Relaxed crystal structures

LuBi(BO3)2 (R-3), relaxed in r2SCAN:
{"group": "R-3", "cell": {"a": 5.024, "c": 16.616}, "sites": [["Bi", "3a", 0, 0, 0], ["Lu", "3b", 0, 0, 0.5], ["B", "6c", 0, 0, 0.2472], ["O", "18f", 0.2628, -0.0215, 0.2473]]}

LuBi(BO3)2 (P21/m), relaxed in r2SCAN:
{"group": "P2_1/m", "cell": {"a": 7.274, "b": 5.255, "c": 6.305, "beta": 106.4}, "sites": [["Bi", "2e", 0.1317, 0.25, 0.2992], ["Lu", "2e", 0.6281, 0.25, 0.1829], ["B", "2e", 0.0813, 0.25, 0.798], ["B", "2e", 0.6269, 0.25, 0.7348], ["O", "2e", 0.9885, 0.25, 0.9565], ["O", "4f", 0.1208, 0.4764, 0.7088], ["O", "2e", 0.6769, 0.25, 0.545], ["O", "4f", 0.6034, 0.472, 0.8448]]}

LuBi(BO3)2 (P21/c), relaxed in r2SCAN:
{"group": "P2_1/c", "cell": {"a": 6.069, "b": 4.073, "c": 9.347, "beta": 106.21}, "sites": [["Lu", "2a", 0, 0, 0], ["Bi", "2d", 0.5, 0.5, 0], ["B", "4e", 0.8653, 0.0657, 0.2515], ["O", "4e", 0.0938, 0.9222, 0.2496], ["O", "4e", 0.7019, -0.006, 0.1061], ["O", "4e", 0.8045, -0.0155, 0.3873]]}

LuBO3 (P21/c), relaxed in r2SCAN:
{"group": "P2_1/c", "cell": {"a": 5.766, "b": 4.004, "c": 9.246, "beta": 106.72}, "sites": [["Lu", "2a", 0, 0, 0], ["Lu", "2d", 0.5, 0.5, 0], ["B", "4e", 0.8561, 0.0683, 0.2504], ["O", "4e", 0.1044, 0.9308, 0.2557], ["O", "4e", 0.6886, -0.0127, 0.1052], ["O", "4e", 0.7876, -0.0054, 0.3872]]}

LuBi(BO3)2 (P-1), relaxed in r2SCAN:
{"group": "P-1", "cell": {"a": 6.404, "b": 5.095, "c": 7.621, "alpha": 89.06, "beta": 107.66, "gamma": 86.08}, "sites": [["Bi", "2i", 0.2292, 0.7392, 0.2044], ["Lu", "2i", 0.2391, 0.8051, 0.7025], ["B", "2i", 0.2771, 0.2639, 0.5089], ["B", "2i", 0.2704, 0.2974, 0.9845], ["O", "2i", 0.4374, 0.1408, 0.6573], ["O", "2i", 0.1289, 0.0983, 0.4085], ["O", "2i", 0.2578, 0.5322, 0.4822], ["O", "2i", 0.4114, 0.365, 0.1527], ["O", "2i", 0.1467, 0.4984, 0.869], ["O", "2i", 0.236, 1.0399, 0.9449]]}

LuBi(BO3)2 (C2/m), relaxed in r2SCAN:
{"group": "C2/m", "cell": {"a": 8.057, "b": 10.124, "c": 6.275, "beta": 110.44}, "sites": [["Lu", "4i", 0.2362, 0, 0.5899], ["Bi", "4g", 0, 0.2421, 0], ["B", "4h", 0, 0.2686, 0.5], ["B", "4i", 0.2595, 0, 0.0565], ["O", "4h", 0, 0.1334, 0.5], ["O", "4i", 0.1986, 0, 0.229], ["O", "8j", 0.0653, 0.3364, 0.3562], ["O", "8j", 0.2231, 0.386, 0.0593]]}

LuBi(BO3)2 (P-1), relaxed in r2SCAN:
{"group": "P-1", "cell": {"a": 6.399, "b": 6.501, "c": 6.312, "alpha": 104.34, "beta": 103.42, "gamma": 98.99}, "sites": [["Lu", "2i", 0.7118, 0.2151, 0.9836], ["Bi", "2i", 0.8195, 0.7186, 0.4722], ["B", "2i", 0.7746, 0.7257, -0.0193], ["B", "2i", 0.7091, 0.2412, 0.5499], ["O", "2i", 0.6426, 0.8728, 0.0013], ["O", "2i", 0.9264, 0.7364, 0.8599], ["O", "2i", 0.758, 0.5674, 0.0897], ["O", "2i", 0.5418, 0.2842, 0.6435], ["O", "2i", 0.7685, 0.3335, 0.3922], ["O", "2i", 0.835, 0.1162, 0.6473]]}

LuBi(BO3)2 (P21), relaxed in r2SCAN:
{"group": "P2_1", "cell": {"a": 6.459, "b": 4.95, "c": 7.903, "beta": 109.56}, "sites": [["Bi", "2a", 0.2376, 0.717, 0.9692], ["Lu", "2a", 0.2297, 0.7475, 0.4614], ["B", "2a", 0.2551, 0.2089, 0.2715], ["B", "2a", 0.2557, 0.2232, 0.7294], ["O", "2a", 0.4299, 0.0927, 0.3984], ["O", "2a", 0.0876, 0.0268, 0.1855], ["O", "2a", 0.2252, 0.4787, 0.2323], ["O", "2a", 0.3617, 0.3404, 0.8965], ["O", "2a", 0.1335, 0.3676, 0.5835], ["O", "2a", 0.2677, -0.0543, 0.7216]]}

LuBi(BO3)2 (P21/m), relaxed in r2SCAN:
{"group": "P2_1/m", "cell": {"a": 5.61, "b": 5.027, "c": 7.791, "beta": 90.78}, "sites": [["Lu", "2e", 0.7648, 0.25, 0.4136], ["Bi", "2e", 0.2602, 0.25, 0.0886], ["B", "2e", 0.9254, 0.25, 0.7584], ["B", "2e", 0.4194, 0.25, 0.7224], ["O", "2e", 0.895, 0.25, 0.932], ["O", "4f", 0.9253, 0.4835, 0.668], ["O", "2e", 0.4228, 0.25, 0.5494], ["O", "4f", 0.4026, 0.4861, 0.8118]]}

LuBi(BO3)2 (P-1), relaxed in PBEsol:
{"group": "P-1", "cell": {"a": 6.365, "b": 5.094, "c": 7.575, "alpha": 89.13, "beta": 107.38, "gamma": 86.02}, "sites": [["Bi", "2i", 0.2248, 0.7401, 0.2018], ["Lu", "2i", 0.239, 0.8052, 0.7012], ["B", "2i", 0.2776, 0.2618, 0.509], ["B", "2i", 0.2692, 0.2988, 0.9846], ["O", "2i", 0.4371, 0.1388, 0.6591], ["O", "2i", 0.1295, 0.0941, 0.4072], ["O", "2i", 0.2561, 0.5308, 0.4823], ["O", "2i", 0.4142, 0.3641, 0.152], ["O", "2i", 0.1429, 0.5023, 0.8707], ["O", "2i", 0.2291, 0.0416, 0.9433]]}

LuBi(BO3)2 (Pc), relaxed in PBEsol:
{"group": "Pc", "cell": {"a": 6.285, "b": 4.958, "c": 8.034, "beta": 107.37}, "sites": [["Bi", "2a", 0.234, 0.4931, 0.203], ["Lu", "2a", 0.7496, 0.0125, 0.7437], ["B", "2a", 0.2578, 0.9962, 0.4727], ["B", "2a", 0.7342, 0.5007, 0.4838], ["O", "2a", 0.3953, 0.8852, 0.6248], ["O", "2a", 0.0959, 0.8431, 0.359], ["O", "2a", 0.2817, 0.2675, 0.4476], ["O", "2a", 0.598, 0.6309, 0.3373], ["O", "2a", 0.851, 0.6596, 0.623], ["O", "2a", 0.7648, 0.224, 0.4899]]}

LuSc(BO3)2 (R-3), relaxed in r2SCAN:
{"group": "R-3", "cell": {"a": 4.838, "c": 15.72}, "sites": [["Lu", "3a", 0, 0, 0], ["Sc", "3b", 0, 0, 0.5], ["B", "6c", 0, 0, 0.2465], ["O", "18f", 0.2779, -0.0131, 0.2475]]}
